Relaxed structures from a DFT study of randomly placed Mo atoms on Al sites in Mo3Al (Pm-3n); 6.2 per 100 lattice sites, or 25% of the Al sites

They can include metastable forms, forms that only their symmetry keeps from distorting, and reference structures, such as a clean host or a free molecule. Many lattices were held, and may come from another functional. Learned potentials proposed many of the starting structures, and made any amorphous part.

A periodic cell (36 Al and 156 Mo atoms), relaxed in PBEsol with the lattice free:
192
Lattice="-0.0008 -9.865 -9.8654 -0.0011 -9.862 9.8624 -14.7749 -0.0014 0.0002" pbc="T T T"
Al -12.3 -12.321 -7.399
Al -7.405 -12.334 -7.381
Mo -13.538 -9.858 -7.422
Mo -11.078 -9.856 -7.377
Mo -8.618 -9.855 -7.388
Mo -6.162 -9.861 -7.394
Mo -3.692 -9.835 -7.38
Mo -1.234 -9.835 -7.423
Al -7.39 -7.391 -7.378
Mo -14.762 -12.318 -6.153
Mo -9.846 -12.314 -6.166
Mo -4.939 -12.311 -6.168
Mo -14.767 -7.382 -6.164
Mo -9.85 -7.401 -6.159
Mo -4.933 -7.395 -6.162
Al -9.857 -14.788 -4.934
Mo -4.942 -14.799 -4.918
Mo -12.305 -13.56 -4.937
Mo -7.412 -13.568 -4.918
Mo -2.461 -13.562 -4.934
Mo -12.308 -11.089 -4.93
Mo -7.387 -11.094 -4.924
Mo -2.479 -11.106 -4.93
Al -9.838 -9.863 -4.919
Al -4.944 -9.846 -4.919
Mo -0.007 -9.843 -4.941
Mo -12.302 -8.629 -4.932
Mo -7.392 -8.624 -4.926
Mo -2.466 -8.626 -4.933
Mo -12.326 -6.164 -4.935
Mo -7.396 -6.166 -4.925
Mo -2.448 -6.159 -4.938
Al -9.859 -4.941 -4.936
Mo -14.764 -12.326 -3.707
Mo -9.856 -12.321 -3.692
Mo -4.935 -12.319 -3.699
Mo -14.766 -7.382 -3.709
Mo -9.856 -7.399 -3.702
Mo -4.923 -7.385 -3.704
Al -12.33 -17.261 -2.453
Mo -7.388 -17.243 -2.466
Mo -11.085 -14.796 -2.475
Mo -8.626 -14.779 -2.471
Mo -3.694 -14.807 -2.453
Al -12.298 -12.329 -2.46
Al -7.402 -12.31 -2.461
Mo -13.549 -9.87 -2.454
Mo -11.084 -9.864 -2.475
Mo -8.623 -9.864 -2.465
Mo -6.158 -9.87 -2.46
Mo -3.69 -9.856 -2.47
Mo -1.228 -9.844 -2.45
Al -12.309 -7.395 -2.48
Al -7.392 -7.421 -2.471
Al -2.456 -7.378 -2.481
Mo -8.622 -4.952 -2.473
Mo -6.16 -4.955 -2.495
Mo -13.539 -4.93 -2.471
Mo -11.084 -4.925 -2.48
Mo -3.696 -4.929 -2.497
Mo -1.223 -4.929 -2.468
Mo -7.382 -2.489 -2.469
Mo -13.548 -14.786 -2.446
Mo -6.166 -14.769 -2.449
Mo -1.23 -14.801 -2.446
Mo -2.462 -12.328 -2.45
Mo -14.77 -17.251 -1.23
Mo -9.871 -17.245 -1.227
Mo -4.915 -17.235 -1.235
Mo -14.766 -12.333 -1.23
Mo -9.856 -12.327 -1.231
Mo -4.932 -12.334 -1.233
Mo -14.762 -7.412 -1.237
Mo -9.867 -7.41 -1.242
Mo -4.92 -7.408 -1.239
Mo -14.773 -2.469 -1.24
Mo -9.869 -2.482 -1.243
Mo -4.904 -2.479 -1.226
Mo -4.9 -19.71 -0.001
Mo -12.322 -18.49 0.003
Mo -7.395 -18.501 0.015
Mo -2.451 -18.49 0.006
Mo -12.3 -16.024 0.009
Mo -7.397 -16.033 0.008
Mo -2.471 -16.023 0.002
Al -14.774 -14.8 0.017
Al -9.853 -14.777 -0.001
Al -4.933 -14.778 0.019
Mo -12.309 -13.56 0.005
Mo -7.399 -13.554 -0.002
Mo -2.462 -13.557 0.019
Mo -12.303 -11.103 0.018
Mo -7.394 -11.094 0
Mo -2.466 -11.1 0.029
Al -14.772 -9.873 0.009
Al -9.845 -9.869 -0.012
Al -4.937 -9.879 -0.003
Mo -12.304 -8.633 -0.014
Mo -7.384 -8.64 -0.015
Mo -2.475 -8.637 -0.024
Mo -12.303 -6.176 -0.021
Mo -7.405 -6.171 -0.023
Mo -2.448 -6.165 -0.015
Mo -4.93 -4.951 -0.015
Al -14.756 -4.927 -0.021
Al -9.86 -4.945 -0.002
Mo -12.298 -3.698 0.004
Mo -7.409 -3.698 0
Mo -2.454 -3.708 -0.017
Mo -12.318 -1.229 0
Mo -7.386 -1.223 0.005
Mo -2.449 -1.232 -0.016
Mo -9.867 -0.001 0.002
Mo -14.769 -17.252 1.238
Mo -9.845 -17.246 1.233
Mo -4.938 -17.239 1.235
Mo -9.848 -12.33 1.23
Mo -4.922 -12.332 1.229
Mo -0.008 -12.336 1.233
Mo -14.764 -7.406 1.243
Mo -9.84 -7.406 1.224
Mo -4.942 -7.416 1.228
Mo -14.765 -2.46 1.243
Mo -9.85 -2.468 1.23
Mo -4.942 -2.472 1.225
Al -7.386 -12.325 2.447
Al -7.395 -7.405 2.448
Mo -13.537 -4.928 2.449
Mo -1.24 -4.95 2.446
Al -12.309 -17.251 2.466
Al -2.466 -17.232 2.464
Mo -13.54 -14.793 2.463
Mo -11.081 -14.792 2.47
Mo -8.623 -14.793 2.468
Mo -6.166 -14.792 2.471
Mo -3.698 -14.793 2.471
Mo -1.229 -14.795 2.465
Al -12.313 -12.342 2.466
Al -2.466 -12.345 2.481
Mo -13.541 -9.879 2.459
Mo -11.08 -9.882 2.461
Mo -8.627 -9.862 2.452
Mo -6.153 -9.865 2.456
Mo -3.701 -9.889 2.462
Mo -1.228 -9.875 2.461
Mo -12.292 -7.398 2.467
Mo -2.483 -7.419 2.467
Mo -11.083 -4.931 2.47
Mo -8.622 -4.946 2.471
Mo -6.145 -4.939 2.466
Mo -3.693 -4.941 2.467
Mo -2.464 -2.455 2.45
Mo -14.773 -12.338 3.703
Mo -9.838 -12.334 3.694
Mo -4.94 -12.336 3.695
Mo -14.765 -7.421 3.683
Mo -9.833 -7.407 3.696
Mo -4.956 -7.411 3.699
Al -4.921 -14.798 4.91
Al 0 -14.779 4.928
Mo -12.315 -13.563 4.924
Mo -7.397 -13.56 4.917
Mo -2.455 -13.562 4.923
Mo -12.318 -11.103 4.914
Mo -7.394 -11.105 4.914
Mo -2.46 -11.103 4.914
Al -9.854 -9.871 4.915
Al -4.925 -9.885 4.917
Al -0.002 -9.886 4.94
Mo -12.318 -8.635 4.938
Mo -7.386 -8.638 4.93
Mo -2.461 -8.634 4.935
Mo -12.297 -6.175 4.944
Mo -7.412 -6.171 4.933
Mo -2.458 -6.155 4.944
Mo -14.762 -4.952 4.93
Mo -14.772 -12.332 6.159
Mo -9.87 -12.33 6.16
Mo -4.916 -12.339 6.162
Mo -14.765 -7.416 6.163
Mo -9.875 -7.412 6.173
Mo -4.917 -7.421 6.17
Al -12.331 -12.33 7.39
Al -2.444 -12.327 7.374
Mo -13.546 -9.872 7.405
Mo -11.076 -9.868 7.387
Mo -8.609 -9.871 7.385
Mo -6.172 -9.874 7.388
Mo -3.702 -9.864 7.385
Mo -1.226 -9.867 7.405
Al -2.442 -7.41 7.41
Al -14.773 -9.856 9.849

A periodic cell (36 Al and 156 Mo atoms), relaxed in PBEsol with the lattice free:
192
Lattice="4.927 -9.8624 4.9311 14.7877 4.9326 -0.0041 -0.0026 4.928 14.7895" pbc="T T T"
Al 14.779 4.938 0.02
Mo 9.886 2.474 1.235
Mo 14.786 2.469 1.236
Al 2.451 -2.47 2.469
Al 7.378 -2.477 2.469
Mo 1.236 0.005 2.468
Mo 3.715 0.003 2.48
Mo 6.15 -0.01 2.475
Mo 8.623 -0.007 2.469
Mo 11.099 0.033 2.474
Mo 13.56 0.019 2.473
Mo 16.02 -0.006 2.468
Mo 7.398 2.466 2.467
Al 12.339 2.488 2.474
Mo 13.557 4.939 2.463
Mo 4.914 -2.467 3.708
Mo 9.853 -2.451 3.697
Mo 14.798 -2.45 3.698
Mo 4.912 2.481 3.694
Mo 9.866 2.477 3.693
Mo 14.791 2.468 3.696
Mo 7.385 -8.629 4.933
Mo 7.383 -6.166 4.932
Mo 12.326 -6.164 4.923
Al 4.914 -4.946 4.93
Mo 9.85 -4.915 4.945
Al 14.804 -4.921 4.932
Mo 2.47 -3.697 4.934
Mo 7.361 -3.702 4.942
Mo 17.249 -3.694 4.922
Mo 2.452 -1.232 4.934
Mo 7.415 -1.235 4.93
Mo 12.321 -1.226 4.935
Mo 17.253 -1.224 4.936
Al 9.871 0.019 4.934
Al 14.792 0.012 4.931
Mo 2.446 1.233 4.933
Mo 7.404 1.228 4.945
Mo 12.328 1.244 4.921
Mo 7.385 3.691 4.948
Mo 12.326 3.705 4.921
Al 14.772 4.936 4.909
Mo 12.34 -3.697 4.959
Mo 4.928 0.001 4.954
Mo 4.919 -7.397 6.168
Mo 9.836 -7.408 6.158
Mo 4.923 -2.476 6.169
Mo 9.863 -2.459 6.157
Mo 14.781 -2.453 6.152
Mo 4.926 2.463 6.161
Mo 9.855 2.482 6.155
Mo 14.79 2.47 6.159
Al 7.367 -7.395 7.4
Mo 3.685 -4.937 7.399
Mo 6.154 -4.933 7.391
Mo 8.62 -4.935 7.408
Mo 11.088 -4.917 7.407
Mo 13.554 -4.93 7.391
Mo 16.012 -4.928 7.396
Al 2.461 -2.479 7.393
Al 7.398 -2.469 7.401
Al 17.244 -2.471 7.385
Al 12.326 -2.448 7.398
Mo 1.233 -0.008 7.369
Mo 3.694 -0.009 7.423
Mo 6.159 -0.016 7.406
Mo 8.627 -0.01 7.39
Mo 11.093 0.008 7.388
Mo 13.56 0.004 7.383
Mo 16.017 -0.003 7.385
Al 7.395 2.446 7.406
Al 2.462 2.469 7.391
Al 12.321 2.462 7.367
Mo 8.628 4.91 7.377
Mo 11.087 4.937 7.38
Mo 13.561 4.928 7.377
Mo 4.923 -7.393 8.617
Mo 4.927 -2.466 8.619
Mo 9.861 -2.474 8.627
Mo 14.786 -2.464 8.623
Mo 4.926 2.441 8.62
Mo 14.785 2.448 8.619
Mo 9.868 2.451 8.628
Mo 14.783 7.399 8.633
Al 4.925 -4.934 9.84
Al 14.79 -4.929 9.844
Mo 12.316 -3.702 9.84
Mo 17.253 -3.692 9.844
Mo 17.248 -1.234 9.844
Al 9.854 -0.02 9.837
Al 14.791 -0.017 9.848
Mo 12.328 1.234 9.847
Mo 17.242 1.233 9.844
Mo 2.462 3.687 9.849
Mo 7.382 3.684 9.843
Mo 12.325 3.713 9.832
Al 4.917 4.909 9.844
Mo 12.335 6.149 9.841
Mo 7.392 -6.167 9.866
Al 9.845 -4.924 9.878
Mo 7.385 -3.7 9.856
Mo 2.481 -1.24 9.855
Mo 7.389 -1.246 9.858
Mo 12.327 -1.241 9.851
Al 4.942 -0.006 9.877
Mo 2.464 1.228 9.857
Mo 7.4 1.218 9.853
Mo 9.833 4.927 9.864
Mo 14.806 4.909 9.855
Mo 4.921 -7.394 11.091
Mo 4.927 -2.485 11.091
Mo 9.839 -2.464 11.096
Mo 14.798 -2.478 11.082
Mo 9.843 2.437 11.092
Mo 14.808 2.444 11.082
Mo 4.926 2.46 11.097
Mo 14.802 7.407 11.079
Mo 6.151 -4.927 12.311
Mo 8.609 -4.928 12.332
Mo 11.091 -4.943 12.331
Al 7.375 -2.466 12.316
Mo 12.323 -2.491 12.322
Al 17.259 -2.463 12.297
Mo 3.692 -0.008 12.31
Mo 6.16 -0.007 12.321
Mo 8.621 -0.01 12.319
Mo 11.098 -0.015 12.3
Mo 13.541 -0.013 12.311
Mo 16.022 0.003 12.324
Mo 18.487 0.006 12.299
Al 2.475 2.454 12.327
Al 7.376 2.457 12.316
Mo 12.325 2.46 12.303
Al 17.262 2.465 12.322
Mo 3.687 4.922 12.302
Mo 6.156 4.915 12.304
Mo 8.625 4.92 12.329
Mo 11.104 4.938 12.322
Mo 13.548 4.929 12.325
Mo 16.015 4.933 12.334
Mo 12.317 7.42 12.324
Mo 14.794 7.4 13.549
Mo 4.925 -2.46 13.555
Mo 9.835 -2.476 13.551
Mo 14.803 -2.465 13.557
Mo 4.919 2.451 13.553
Mo 9.849 2.483 13.551
Mo 14.796 2.488 13.555
Mo 9.85 7.396 13.562
Mo 4.928 -4.913 14.793
Mo 7.396 -3.699 14.788
Mo 12.291 -3.706 14.791
Mo 7.362 -1.234 14.79
Mo 12.332 -1.227 14.794
Mo 17.247 -1.236 14.773
Al 4.912 -0.003 14.79
Mo 9.849 -0.003 14.769
Al 14.792 0.016 14.785
Mo 2.477 1.235 14.796
Mo 7.358 1.227 14.785
Mo 12.333 1.244 14.783
Mo 17.251 1.235 14.791
Mo 2.454 3.696 14.795
Mo 7.404 3.687 14.795
Mo 12.319 3.693 14.792
Mo 17.27 3.705 14.789
Mo 4.929 4.906 14.762
Al 9.865 4.943 14.8
Al 14.802 4.941 14.803
Mo 7.391 6.16 14.783
Mo 12.328 6.168 14.807
Mo 12.323 8.635 14.8
Mo 4.928 -2.46 16.028
Mo 9.855 -2.476 16.023
Mo 14.764 -2.457 16.018
Mo 4.915 2.457 16.029
Mo 9.851 2.471 16.021
Mo 14.786 2.478 16.023
Mo 8.629 0.002 17.25
Mo 6.159 -4.938 17.286
Al 7.383 -2.468 17.256
Al 12.31 -2.479 17.253
Mo 3.686 -0.003 17.265
Mo 6.161 -0.002 17.262
Mo 11.075 -0.006 17.257
Mo 13.546 -0.008 17.261
Mo 16.017 0.033 17.254
Mo 18.479 0.017 17.267
Mo 12.323 2.466 17.271
Al 17.259 2.485 17.258
Mo 4.923 -2.475 18.488
Mo 9.849 -2.466 18.5

A periodic cell (36 Al and 156 Mo atoms), relaxed in PBEsol with the lattice free:
192
Lattice="-0.0013 -9.861 -9.8605 0.0028 -9.8621 9.8616 -14.7862 -4.9296 -0.0028" pbc="T T T"
Mo -9.871 -12.327 -8.641
Mo -4.909 -12.332 -8.627
Mo -13.564 -14.791 -7.423
Mo -11.094 -14.793 -7.389
Mo -8.615 -14.792 -7.396
Al -12.339 -12.326 -7.411
Mo -7.399 -12.308 -7.408
Al -2.451 -12.327 -7.405
Mo -3.692 -9.864 -7.385
Mo -1.233 -9.861 -7.405
Mo -6.162 -9.841 -7.408
Mo -14.779 -17.254 -6.171
Mo -9.872 -12.308 -6.168
Mo -4.916 -12.311 -6.168
Mo -0.004 -7.388 -6.169
Mo -4.922 -14.791 -4.954
Mo -12.347 -18.489 -4.942
Mo -12.313 -16.031 -4.933
Mo -7.398 -16.021 -4.919
Al -9.859 -14.779 -4.923
Mo -12.327 -13.55 -4.936
Mo -7.396 -13.55 -4.935
Mo -2.434 -13.551 -4.938
Mo -12.341 -11.093 -4.938
Mo -7.384 -11.099 -4.932
Mo -2.482 -11.092 -4.937
Mo -0.004 -9.864 -4.932
Al -9.863 -9.846 -4.92
Al -4.936 -9.836 -4.935
Mo -7.387 -8.625 -4.931
Mo -2.477 -8.621 -4.935
Mo -2.455 -6.168 -4.936
Mo -9.839 -17.264 -3.695
Mo -4.923 -17.253 -3.699
Mo -9.846 -12.314 -3.687
Mo -4.919 -12.316 -3.705
Mo -0.015 -12.335 -3.691
Mo -9.854 -7.387 -3.704
Mo -4.929 -7.385 -3.702
Mo -0.027 -7.381 -3.697
Mo -13.546 -19.736 -2.459
Mo -11.082 -19.744 -2.472
Mo -8.629 -19.726 -2.468
Mo -12.321 -17.27 -2.465
Al -7.375 -17.267 -2.451
Al -2.464 -17.258 -2.462
Mo -13.551 -14.784 -2.451
Mo -11.106 -14.773 -2.464
Mo -8.623 -14.795 -2.455
Mo -6.146 -14.796 -2.451
Mo -3.707 -14.784 -2.466
Mo -1.243 -14.789 -2.455
Mo -12.34 -12.31 -2.467
Al -2.465 -12.317 -2.461
Mo -13.56 -9.85 -2.46
Mo -11.092 -9.86 -2.468
Mo -8.627 -9.856 -2.467
Mo -3.706 -9.859 -2.475
Mo -1.233 -9.855 -2.455
Mo -6.16 -9.845 -2.466
Al -12.32 -7.393 -2.47
Al -7.388 -7.386 -2.484
Al -2.487 -7.392 -2.464
Mo -6.157 -4.932 -2.463
Mo -3.693 -4.926 -2.47
Mo -1.234 -4.935 -2.457
Mo -7.377 -12.326 -2.448
Mo -9.849 -17.253 -1.232
Mo -4.916 -17.259 -1.226
Mo -0.01 -17.277 -1.24
Mo -9.856 -12.321 -1.243
Mo -4.913 -12.314 -1.223
Mo -0.015 -12.317 -1.234
Mo -9.848 -7.396 -1.241
Mo -4.934 -7.395 -1.235
Mo -0.021 -7.399 -1.233
Mo -0.009 -2.459 -1.239
Mo -12.319 -23.425 -0.012
Mo -12.328 -20.954 -0.016
Mo -7.378 -20.954 -0.014
Mo -9.851 -19.704 0.017
Al -4.908 -19.733 -0.008
Mo -12.343 -18.489 0.017
Mo -7.364 -18.493 0.019
Mo -2.481 -18.488 0.001
Mo -12.312 -16.029 0.001
Mo -7.409 -16.021 0.008
Mo -2.451 -16.024 0.005
Al -9.869 -14.779 0.014
Mo -4.929 -14.792 0.017
Al -0.002 -14.799 -0.001
Mo -12.323 -13.551 0.006
Mo -7.402 -13.56 0.021
Mo -2.453 -13.56 0.015
Mo -12.335 -11.094 0.01
Mo -7.378 -11.092 0.026
Mo -2.48 -11.088 0.013
Al -9.859 -9.871 -0.01
Al -0.004 -9.861 0.007
Al -4.922 -9.847 0.001
Mo -12.321 -8.627 -0.022
Mo -7.392 -8.626 -0.024
Mo -2.469 -8.627 -0.001
Mo -12.333 -6.168 -0.012
Mo -7.379 -6.167 -0.015
Mo -2.457 -6.163 -0.002
Mo -9.861 -4.952 -0.002
Al -4.912 -4.93 -0.022
Al -0.004 -4.925 0.008
Mo -7.385 -3.699 -0.02
Mo -2.457 -3.7 -0.011
Mo -2.467 -1.237 -0.008
Mo -4.921 -17.256 1.235
Mo -0.006 -17.273 1.235
Mo -14.775 -17.235 1.239
Mo -9.871 -17.249 1.24
Mo -14.778 -12.335 1.234
Mo -9.867 -12.311 1.234
Mo -4.928 -12.321 1.234
Mo -9.871 -7.42 1.233
Mo -4.91 -7.394 1.237
Mo -0.003 -2.462 1.23
Mo -13.557 -19.719 2.45
Al -12.339 -7.399 2.443
Mo -6.173 -4.931 2.429
Mo -11.096 -19.728 2.482
Mo -8.623 -19.698 2.48
Al -12.322 -17.258 2.479
Al -2.463 -17.258 2.466
Al -7.394 -17.241 2.478
Mo -13.559 -14.792 2.465
Mo -11.092 -14.792 2.481
Mo -8.625 -14.798 2.466
Mo -6.155 -14.796 2.482
Mo -3.692 -14.792 2.484
Mo -1.234 -14.79 2.452
Al -12.321 -12.329 2.469
Al -7.395 -12.344 2.481
Al -2.464 -12.323 2.469
Mo -13.551 -9.864 2.458
Mo -11.094 -9.865 2.46
Mo -8.62 -9.881 2.454
Mo -6.158 -9.874 2.469
Mo -3.688 -9.854 2.478
Mo -1.228 -9.861 2.462
Mo -7.392 -7.411 2.463
Al -2.446 -7.392 2.457
Mo -3.687 -4.93 2.453
Mo -1.225 -4.932 2.459
Mo -9.861 -17.264 3.698
Mo -4.924 -17.238 3.698
Mo -9.862 -12.337 3.7
Mo -4.921 -12.348 3.703
Mo -0.003 -12.34 3.701
Mo -9.873 -7.392 3.687
Mo -4.905 -7.402 3.692
Mo 0.002 -7.398 3.699
Mo -12.34 -18.486 4.942
Mo -12.315 -16.03 4.929
Mo -7.391 -16.027 4.931
Mo -14.781 -14.79 4.932
Al -9.842 -14.805 4.917
Al -4.925 -14.79 4.947
Al -0.008 -14.792 4.926
Mo -12.301 -13.565 4.931
Mo -7.399 -13.564 4.929
Mo -2.448 -13.557 4.937
Mo -12.344 -11.101 4.933
Mo -7.376 -11.096 4.923
Mo -2.471 -11.101 4.931
Mo -9.859 -9.865 4.915
Al -4.922 -9.878 4.934
Mo -7.366 -8.633 4.93
Mo -2.479 -8.628 4.932
Mo -2.435 -6.169 4.933
Al 0 -4.935 4.933
Mo -9.846 -12.343 6.158
Mo -4.921 -12.337 6.164
Mo -0.003 -12.334 6.162
Mo 0 -7.403 6.169
Mo -13.55 -14.798 7.412
Mo -11.088 -14.799 7.367
Mo -8.621 -14.795 7.377
Al -12.321 -12.343 7.393
Al -7.376 -12.333 7.377
Al -2.464 -12.334 7.398
Mo -6.158 -9.868 7.394
Mo -3.687 -9.87 7.383
Mo -1.235 -9.867 7.401
Mo -9.845 -12.327 8.639
Mo -4.924 -12.328 8.623
Al -0.014 -9.863 9.858
